Relaxed point defects in HfGe2O6 (Pbcn)

Each is one defect in a periodic cell, named by the atoms that it adds and removes. Nearby atoms may have rearranged, and its site needn't be the most stable one. Unless it was free, the lattice is the bulk crystal's, which may come from another functional.

Ge in place of one O atom (Ge33Hf16O95, charge -1, atomic moments summing to 0.7 μB), loosely relaxed in r2SCAN:
144
Lattice="0 -10.4756 0 0 -5.2378 9.8947 -13.6885 0 0" pbc="T T T"
O -8.065 -10.098 0.083
O -12.518 -7.473 0.123
O -12.49 -2.282 0.134
O -8.063 -4.873 0.162
O -5.682 -8.314 0.323
O -1.155 -5.703 0.345
O -5.695 -3.099 0.324
O -1.143 -0.465 0.333
O -10.416 -8.392 0.631
O -10.164 -0.775 0.635
O -10.123 -5.891 0.786
O -10.439 -3.346 0.772
Ge -4.502 -9.609 0.877
Ge -2.347 -6.991 0.878
Ge -4.511 -4.371 0.874
Ge -2.331 -1.755 0.88
Hf -0.024 -9.325 1.233
Hf -6.793 -6.683 1.242
Hf -0.008 -4.09 1.225
Hf -6.837 -1.51 1.257
Ge -9.067 -9.389 1.414
Ge -11.404 -6.958 1.57
Ge -9.174 -4.389 1.615
Ge -11.34 -1.828 1.57
O -3.551 -11.142 1.684
O -3.276 -8.512 1.683
O -3.575 -5.893 1.684
O -3.275 -3.285 1.684
O -12.592 -10.967 2.132
O -7.843 -8.251 2.088
O -12.569 -5.645 2.118
O -7.965 -3.101 2.152
O -5.61 -4.874 2.327
O -1.256 -2.23 2.349
O -5.514 -10.056 2.368
O -1.286 -7.448 2.356
O -12.591 -8.109 2.598
O -8.046 -5.616 2.621
O -12.511 -3.005 2.599
O -7.755 -10.868 2.695
O -1.161 -9.996 2.803
O -5.681 -7.387 2.816
O -1.156 -4.761 2.805
O -5.656 -2.195 2.807
Ge -10.427 -10.108 3.03
O -10.439 -7.162 3.218
O -10.345 -2.211 3.189
Ge -4.504 -11.346 3.35
O -10.127 -4.651 3.26
Ge -2.343 -8.711 3.361
Ge -4.511 -6.106 3.356
Ge -2.342 -3.475 3.352
Hf -0.048 -11.599 3.744
Hf -6.837 -9.043 3.697
Hf -0.035 -6.33 3.674
Hf -6.809 -3.789 3.718
Ge -11.364 -3.507 4.049
Ge -9.007 -11.458 4.074
Ge -9.182 -6.121 4.055
O -3.284 -12.453 4.169
O -3.549 -9.827 4.18
Ge -11.514 -8.592 4.177
O -3.291 -7.2 4.176
O -3.571 -4.586 4.162
O -8.013 -7.444 4.593
O -12.577 -4.762 4.608
O -7.922 -12.732 4.66
O -12.749 -9.969 4.651
O -5.588 -10.882 4.822
O -1.252 -8.222 4.827
O -5.621 -5.62 4.815
O -1.23 -2.993 4.815
O -12.437 -12.681 5.054
O -12.511 -7.389 5.122
O -8.066 -4.901 5.089
O -7.972 -10.146 5.188
O -1.211 -10.947 5.306
O -5.711 -8.339 5.275
O -1.157 -5.692 5.286
O -5.694 -3.097 5.3
O -10.13 -5.908 5.728
O -10.427 -3.298 5.732
Ge -2.357 -12.253 5.839
O -10.064 -11.177 5.849
Ge -4.52 -9.621 5.824
O -10.466 -8.507 5.827
Ge -2.338 -6.991 5.829
Ge -4.523 -4.393 5.833
Hf -6.834 -11.952 6.217
Hf -0.082 -9.349 6.238
Hf -6.876 -6.763 6.168
Hf -0.017 -4.112 6.185
Ge -11.365 -12.218 6.542
Ge -9.18 -4.383 6.536
O -3.281 -13.772 6.639
O -3.58 -11.148 6.647
Ge -9.188 -9.639 6.555
O -3.288 -8.521 6.639
Ge -11.362 -6.979 6.58
O -3.579 -5.905 6.641
O -7.981 -13.566 7.095
O -12.591 -10.941 7.088
O -7.999 -8.327 7.09
O -12.558 -5.687 7.103
O -1.243 -12.739 7.292
O -5.612 -10.101 7.289
O -1.251 -7.481 7.297
O -5.617 -4.866 7.299
O -12.481 -13.467 7.534
O -8.087 -5.641 7.545
O -8.044 -10.844 7.617
O -12.511 -8.224 7.574
O -5.723 -7.398 7.749
O -5.696 -12.632 7.763
O -1.197 -10.034 7.79
O -1.144 -4.784 7.763
O -10.434 -12.436 8.203
O -10.12 -9.834 8.231
O -10.425 -7.242 8.184
O -10.14 -4.597 8.175
Ge -2.335 -13.97 8.304
Ge -4.51 -11.334 8.299
Ge -2.358 -8.71 8.308
Ge -4.54 -6.112 8.305
Hf -6.822 -14.215 8.651
Hf -0.023 -11.613 8.663
Hf -6.867 -9.002 8.664
Hf 0.001 -6.373 8.669
Ge -11.379 -13.956 8.97
Ge -9.18 -11.357 9.032
Ge -11.38 -8.75 9.001
Ge -9.189 -6.153 8.99
O -3.569 -15.066 9.106
O -3.281 -12.44 9.106
O -3.569 -9.821 9.115
O -3.295 -7.2 9.111
O -12.582 -10.028 9.542
O -12.568 -15.238 9.56
O -7.968 -12.633 9.571
O -7.964 -7.408 9.553
O -5.604 -10.849 9.746
O -1.251 -13.479 9.769
O -1.249 -8.227 9.758
O -5.615 -5.614 9.778

Ge in place of one Hf atom (Ge33Hf15O96, charge -2), loosely relaxed in r2SCAN:
144
Lattice="0 -10.4756 0 0 -5.2378 9.8947 -13.6885 0 0" pbc="T T T"
O -12.336 -7.357 0.011
O -8.081 -10.097 0.145
O -8.086 -4.86 0.129
O -12.477 -2.26 0.157
O -5.722 -8.319 0.339
O -5.725 -3.08 0.345
O -1.196 -0.506 0.278
O -1.154 -5.663 0.371
O -10.44 -8.535 0.804
O -10.111 -5.91 0.802
O -10.409 -3.282 0.782
O -10.107 -0.679 0.804
Ge -4.514 -9.611 0.868
Ge -2.306 -7.004 0.886
Ge -4.528 -4.383 0.878
Ge -2.346 -1.771 0.867
Ge -0.014 -9.552 1.249
Hf -6.855 -6.726 1.237
Hf -0.011 -4.087 1.236
Hf -6.854 -1.479 1.236
Ge -9.197 -9.611 1.606
Ge -11.403 -7.007 1.588
Ge -9.183 -4.384 1.595
Ge -11.366 -1.769 1.606
O -3.604 -11.157 1.671
O -3.269 -8.538 1.668
O -3.599 -5.911 1.673
O -3.301 -3.284 1.692
O -7.989 -8.319 2.135
O -12.558 -5.668 2.106
O -7.986 -3.08 2.128
O -12.522 -10.98 2.194
O -5.63 -10.095 2.329
O -5.623 -4.859 2.344
O -1.234 -2.261 2.316
O -1.369 -7.359 2.461
O -8.08 -10.843 2.618
O -8.06 -5.601 2.614
O -12.443 -3.022 2.604
O -12.461 -8.093 2.71
O -5.723 -7.394 2.813
O -1.126 -4.753 2.822
O -5.725 -2.148 2.815
O -1.229 -10.112 2.896
Ge -4.524 -11.327 3.347
O -10.128 -9.807 3.276
Ge -2.31 -8.731 3.345
O -10.373 -7.184 3.265
O -10.11 -4.569 3.267
Ge -2.326 -3.484 3.344
O -10.395 -1.972 3.261
Ge -4.515 -6.108 3.353
Hf -0.045 -11.578 3.708
Hf -6.855 -8.988 3.71
Hf -13.668 -6.39 3.677
Hf -6.854 -3.748 3.706
Ge -9.19 -11.332 4.076
Ge -11.38 -8.695 4.075
Ge -9.17 -6.094 4.071
Ge -11.37 -3.48 4.071
O -3.288 -12.427 4.152
O -3.604 -9.804 4.156
O -3.34 -7.223 4.205
O -3.576 -4.575 4.155
O -7.988 -12.627 4.607
O -12.561 -9.998 4.624
O -7.976 -7.39 4.611
O -12.55 -4.776 4.599
O -5.639 -10.848 4.806
O -1.255 -8.254 4.843
O -5.625 -5.61 4.811
O -1.242 -2.978 4.795
O -12.461 -12.714 5.075
O -8.084 -10.096 5.087
O -12.479 -7.484 5.127
O -8.073 -4.86 5.088
O -1.136 -10.93 5.336
O -5.734 -8.321 5.293
O -1.149 -5.708 5.265
O -5.716 -3.079 5.281
O -10.133 -11.132 5.736
O -10.416 -8.508 5.744
O -10.114 -5.897 5.747
O -10.406 -3.275 5.724
Ge -2.336 -12.221 5.819
Ge -4.528 -9.607 5.82
Ge -2.33 -6.996 5.82
Ge -4.522 -4.374 5.821
Hf -6.859 -11.957 6.182
Hf -0.006 -9.344 6.198
Hf -6.853 -6.72 6.186
Hf -0.015 -4.106 6.172
Ge -9.189 -9.613 6.548
Ge -11.376 -6.982 6.548
Ge -9.184 -4.37 6.549
O -3.295 -13.747 6.624
Ge -11.379 -12.236 6.551
O -3.597 -11.136 6.622
O -3.304 -8.514 6.643
O -3.579 -5.896 6.632
O -12.576 -5.692 7.03
O -7.976 -13.56 7.074
O -12.565 -10.949 7.103
O -7.994 -8.318 7.087
O -1.232 -12.722 7.237
O -5.637 -10.096 7.281
O -1.249 -7.477 7.294
O -5.626 -4.858 7.282
O -12.455 -13.494 7.525
O -8.086 -10.848 7.558
O -12.467 -8.216 7.572
O -8.072 -5.611 7.562
O -1.152 -4.759 7.744
O -5.736 -12.627 7.757
O -1.16 -10.016 7.769
O -5.725 -7.388 7.761
O -10.367 -12.461 8.16
O -10.135 -9.812 8.214
O -10.423 -7.189 8.216
O -10.104 -4.564 8.213
Ge -2.33 -13.931 8.295
Ge -4.541 -11.331 8.297
Ge -2.34 -8.717 8.297
Ge -4.521 -6.095 8.293
Hf -6.857 -14.227 8.659
Hf -0.043 -11.63 8.696
Hf -6.858 -8.985 8.662
Hf -13.665 -6.329 8.667
Ge -11.404 -13.974 9.025
Ge -9.197 -11.347 9.016
Ge -11.383 -8.72 9.024
Ge -9.187 -6.089 9.021
O -3.583 -15.046 9.092
O -3.341 -12.423 9.106
O -3.599 -9.808 9.102
O -3.318 -7.214 9.106
O -12.471 -15.359 9.468
O -12.584 -9.989 9.547
O -7.988 -12.632 9.556
O -7.987 -7.386 9.554
O -1.248 -13.32 9.654
O -5.65 -10.84 9.756
O -1.268 -8.261 9.765
O -5.63 -5.605 9.751

Ge in place of one Hf atom (Ge33Hf15O96, charge -1, atomic moments summing to 0.9 μB), loosely relaxed in r2SCAN:
144
Lattice="0 -10.4756 0 0 -5.2378 9.8947 -13.6885 0 0" pbc="T T T"
O -12.342 -7.342 0.007
O -8.087 -10.097 0.137
O -8.085 -4.858 0.127
O -12.467 -2.235 0.132
O -5.718 -8.317 0.34
O -5.72 -3.082 0.342
O -1.144 -0.491 0.327
O -1.15 -5.672 0.359
O -10.432 -8.526 0.791
O -10.117 -5.904 0.795
O -10.418 -3.281 0.782
O -10.126 -0.667 0.791
Ge -4.518 -9.608 0.877
Ge -2.306 -7.004 0.897
Ge -4.528 -4.383 0.882
Ge -2.347 -1.768 0.882
Ge -0.01 -9.66 1.238
Hf -6.855 -6.724 1.237
Hf -0.011 -4.091 1.236
Hf -6.855 -1.485 1.237
Ge -9.193 -9.608 1.597
Ge -11.404 -7.005 1.577
Ge -9.182 -4.384 1.591
Ge -11.363 -1.769 1.591
O -3.585 -11.144 1.683
O -3.278 -8.526 1.682
O -3.594 -5.905 1.679
O -3.291 -3.282 1.692
O -12.568 -10.968 2.147
O -7.992 -8.317 2.133
O -12.562 -5.674 2.115
O -7.99 -3.082 2.131
O -5.624 -10.096 2.338
O -5.626 -4.857 2.347
O -1.244 -2.235 2.342
O -1.368 -7.342 2.465
O -8.085 -10.846 2.608
O -12.485 -8.171 2.623
O -8.075 -5.609 2.61
O -12.458 -2.997 2.606
O -1.139 -10.024 2.814
O -5.725 -7.391 2.815
O -1.124 -4.739 2.825
O -5.721 -2.149 2.815
O -10.135 -9.811 3.26
Ge -2.314 -8.714 3.34
O -10.414 -7.185 3.259
O -10.121 -4.57 3.26
O -10.415 -1.957 3.257
Ge -4.522 -11.332 3.353
Ge -4.521 -6.105 3.356
Ge -2.334 -3.479 3.355
Hf -0.021 -11.607 3.734
Hf -6.856 -8.986 3.708
Hf -13.686 -6.38 3.682
Hf -6.856 -3.748 3.713
Ge -11.392 -8.705 4.046
Ge -9.186 -11.331 4.07
Ge -9.183 -6.098 4.066
Ge -11.367 -3.481 4.07
O -3.29 -12.437 4.163
O -3.573 -9.817 4.155
O -3.343 -7.223 4.205
O -3.572 -4.579 4.164
O -7.988 -12.625 4.607
O -12.566 -10.012 4.608
O -7.988 -7.391 4.608
O -12.554 -4.77 4.611
O -5.626 -10.847 4.812
O -1.26 -8.257 4.842
O -5.627 -5.607 4.816
O -1.237 -2.983 4.812
O -12.46 -12.712 5.076
O -8.085 -10.095 5.08
O -12.481 -7.484 5.095
O -8.084 -4.861 5.084
O -1.155 -10.937 5.294
O -5.73 -8.322 5.291
O -1.145 -5.71 5.278
O -5.715 -3.078 5.286
O -10.133 -11.131 5.729
O -10.427 -8.515 5.73
O -10.127 -5.897 5.736
O -10.408 -3.273 5.721
Ge -2.342 -12.234 5.834
Ge -4.523 -9.608 5.82
Ge -2.343 -6.996 5.818
Ge -4.522 -4.373 5.829
Hf -6.855 -11.959 6.186
Hf -0.008 -9.347 6.188
Hf -6.856 -6.721 6.182
Hf -0.015 -4.109 6.181
Ge -9.189 -9.611 6.54
Ge -11.369 -6.996 6.534
Ge -9.188 -4.371 6.548
O -3.283 -13.754 6.638
Ge -11.369 -12.234 6.55
O -3.584 -11.136 6.632
O -3.303 -8.512 6.647
O -3.578 -5.895 6.639
O -7.98 -13.561 7.077
O -12.568 -10.949 7.091
O -7.995 -8.317 7.082
O -12.556 -5.699 7.075
O -1.229 -12.722 7.272
O -5.627 -10.098 7.285
O -1.252 -7.473 7.292
O -5.625 -4.856 7.289
O -12.45 -13.496 7.526
O -8.085 -10.846 7.554
O -12.473 -8.222 7.556
O -8.085 -5.611 7.557
O -5.724 -12.628 7.761
O -1.156 -10.007 7.758
O -5.724 -7.387 7.762
O -1.145 -4.773 7.761
O -10.367 -12.46 8.162
O -10.138 -9.816 8.205
O -10.421 -7.198 8.206
O -10.136 -4.577 8.215
Ge -2.318 -13.942 8.323
Ge -4.527 -11.337 8.302
Ge -2.343 -8.718 8.299
Ge -4.525 -6.094 8.299
Hf -0.001 -6.369 8.635
Hf -6.856 -14.224 8.661
Hf -0.025 -11.617 8.688
Hf -6.855 -8.987 8.657
Ge -11.397 -13.951 9.028
Ge -9.19 -11.343 9.014
Ge -11.377 -8.717 9.014
Ge -9.188 -6.095 9.017
O -3.575 -15.049 9.108
O -3.296 -12.423 9.11
O -3.588 -9.809 9.109
O -3.296 -7.196 9.112
O -12.585 -9.977 9.545
O -12.57 -15.262 9.554
O -7.986 -12.63 9.554
O -7.99 -7.389 9.554
O -1.225 -13.406 9.744
O -5.636 -10.846 9.759
O -1.252 -8.233 9.762
O -5.626 -5.608 9.761
